Relaxed surfaces of Li2ZnSnSe2S2 (P21)

Miller indices refer to the conventional cell with roughly a = 6.9 Å, b = 6.6 Å, c = 8.2 Å, beta = 90.3°. A slab's termination, or an adsorbate's site, needn't be the most stable one. Unless it was free, the lattice is the bulk crystal's, which may come from another functional.

A (100) slab (8 Li, 8 S, 8 Se, 4 Sn and 4 Zn atoms), relaxed in r2SCAN:
32
Lattice="6.5336 0 0 0 8.2152 0 0 0 25.8545" pbc="T T F"
Se 4.008 8.15 7.002
Se 3.856 4.091 7.08
Li 6.325 4.123 7.486
Zn 6.226 0.016 7.807
S 0.723 1.987 8.195
Sn 3.189 2.004 8.217
Li 3.187 6.138 8.414
S 0.692 6.265 8.393
S 3.958 1.967 10.544
Li 6.393 2.118 10.49
S 4.031 6.245 10.725
Sn 6.453 6.161 10.701
Zn 3.316 0.036 11.633
Li 3.306 4.083 11.656
Se 0.811 0.068 11.836
Se 0.762 4.098 11.753
Se 4.078 8.181 14.019
Se 4.028 4.151 14.101
Li 0.039 4.166 14.198
Zn 0.049 8.213 14.221
S 0.764 2.004 15.13
Sn 3.187 2.088 15.153
S 0.691 6.282 15.311
Li 3.126 6.131 15.365
Li 6.453 2.111 17.44
S 3.959 1.984 17.461
Sn 6.455 6.244 17.637
S 3.99 6.262 17.659
Zn 2.959 0.017 18.048
Li 3.058 4.126 18.368
Se 0.589 4.158 18.774
Se 0.741 0.099 18.852

A (10-1) slab (8 Li, 8 S, 8 Se, 4 Sn and 4 Zn atoms), relaxed in r2SCAN:
32
Lattice="6.5336 0 0 0 10.704 0 0 0 23.8459" pbc="T T F"
S 0.661 5.502 7.148
Li 3.045 5.574 7.448
Se 4.051 7.879 7.389
Zn 6.284 7.356 8.039
Se 0.644 1.638 8.12
Li 3.077 1.78 8.65
Sn 6.48 3.884 8.803
S 4.03 3.986 8.947
S 0.747 8.645 9.598
Sn 3.186 8.559 9.673
Se 4.012 0.126 10.249
Li 0.026 0.23 10.154
Zn 3.308 4.872 10.974
Se 0.802 4.801 11.075
S 3.959 7.048 11.415
Li 6.389 7.259 11.398
Li 3.122 0.874 12.448
S 0.692 1.086 12.431
Se 4.069 3.333 12.771
Zn 0.041 3.261 12.872
Se 0.745 8.008 13.597
Li 3.292 7.903 13.692
S 4.014 10.192 14.248
Sn 6.453 10.279 14.172
S 0.763 4.147 14.899
Sn 3.213 4.249 15.043
Li 6.344 6.354 15.195
Se 3.91 6.495 15.726
Zn 3.017 0.778 15.807
Li 6.312 2.559 16.398
Se 0.784 0.254 16.457
S 3.928 2.632 16.698

A (101) slab (8 Li, 8 S, 8 Se, 4 Sn and 4 Zn atoms), relaxed in r2SCAN:
32
Lattice="6.5336 0 0 0 10.7557 0 0 0 24.0394" pbc="T T F"
S 0.618 4.044 7.113
Se 3.922 1.458 7.495
Li 2.946 3.798 7.475
Li 6.393 1.897 7.827
Se 0.782 7.819 8.511
Sn 6.492 5.386 8.92
S 4.023 5.468 8.894
Zn 3.044 7.458 9.166
S 0.735 0.628 9.746
Sn 3.16 0.773 9.727
Se 4.098 9.205 10.404
Zn 0.077 9.255 10.399
Li 3.283 4.514 11.076
Se 0.734 4.602 11.158
Li 6.417 2.237 11.327
S 3.984 2.194 11.523
S 0.718 8.562 12.516
Li 3.15 8.519 12.713
Se 4.001 6.154 12.882
Li 0.016 6.241 12.963
Zn 3.344 1.5 13.641
Se 0.831 1.55 13.635
Sn 6.426 9.983 14.312
S 4.002 10.127 14.293
Zn 6.311 3.297 14.874
S 0.756 5.288 15.145
Sn 3.225 5.37 15.119
Se 4.049 2.937 15.529
Li 3.126 8.859 16.213
Se 0.656 9.298 16.544
Li 6.213 6.957 16.564
S 3.885 6.711 16.926

A (30-2) slab (24 Li, 24 S, 24 Se, 12 Sn and 12 Zn atoms), relaxed in r2SCAN with the first 64 atoms held:
96
Lattice="6.5336 0 0 0 28.1893 0 0 0 28.4958" pbc="T T F"
Zn 3.249 6.106 11.148
Li 6.347 8.524 11.126
S 0.708 27.162 11.096
S 3.921 8.322 11.17
Se 4.021 15.394 11.163
Se 0.709 20.188 11.17
Li 3.256 20.161 11.167
Sn 6.399 22.514 11.249
Sn 3.132 27.164 11.213
Se 3.976 1.3 11.291
Li 6.522 1.327 11.294
Se 0.754 6.094 11.298
Li 3.081 12.964 11.336
S 0.654 13.167 11.291
Zn 6.516 15.383 11.313
S 3.975 22.515 11.365
S 0.708 16.649 13.108
Li 6.347 26.2 13.137
Se 4.021 4.881 13.174
Li 3.256 9.648 13.179
Se 0.709 9.675 13.182
Sn 3.132 16.651 13.224
Zn 3.249 23.782 13.16
S 3.921 25.998 13.182
Li 3.081 2.451 13.347
S 0.654 2.653 13.302
Zn 6.516 4.869 13.324
Sn 6.399 12 13.26
Se 3.976 18.976 13.302
Li 6.522 19.003 13.306
Se 0.754 23.77 13.31
S 3.975 12.002 13.377
S 0.708 6.136 15.119
Li 6.347 15.687 15.149
Sn 3.132 6.137 15.236
Zn 3.249 13.268 15.171
S 3.921 15.484 15.193
Se 4.021 22.557 15.186
Li 3.256 27.324 15.19
Se 0.709 27.351 15.193
Sn 6.399 1.487 15.272
Se 3.976 8.463 15.314
Li 6.522 8.49 15.317
Se 0.754 13.257 15.321
S 0.654 20.329 15.314
Zn 6.516 22.545 15.336
S 3.975 1.489 15.388
Li 3.081 20.127 15.359
S 0.708 23.812 17.131
Zn 3.249 2.755 17.183
S 3.921 4.971 17.205
Li 6.347 5.174 17.16
Se 4.021 12.044 17.197
Se 0.709 16.837 17.205
Li 3.256 16.811 17.202
Sn 3.132 23.813 17.247
Se 0.754 2.743 17.333
S 0.654 9.816 17.325
Zn 6.516 12.032 17.347
Sn 6.399 19.163 17.283
Se 3.976 26.139 17.325
Li 6.522 26.166 17.329
Li 3.081 9.613 17.37
S 3.975 19.165 17.4
Se 4.004 8.377 7.076
S 0.618 5.991 7.305
Li 2.998 6.141 7.587
Zn 6.226 7.978 7.821
Se 0.587 2.391 9.028
S 0.705 9.546 9.094
Se 3.975 26.065 9.077
Sn 6.442 4.735 9.248
Sn 3.169 9.538 9.176
Se 3.843 11.911 9.181
S 3.987 4.849 9.343
S 0.597 23.679 9.26
Li 3.027 2.635 9.43
Li 6.306 11.728 9.49
Li 2.976 23.821 9.604
Zn 6.213 25.669 9.758
Zn 2.947 20.658 18.738
Li 6.243 22.506 18.892
Li 3.039 6.409 19.006
Li 6.294 15.503 19.066
S 0.72 13.289 19.153
Sn 3.175 13.403 19.248
S 3.864 22.648 19.236
Se 0.577 6.226 19.315
Sn 6.436 8.6 19.32
S 3.972 8.592 19.402
Se 0.708 20.262 19.418
Se 3.854 15.747 19.468
Zn 2.96 10.16 20.675
Li 6.265 11.997 20.909
S 3.884 12.146 21.19
Se 0.737 9.761 21.419
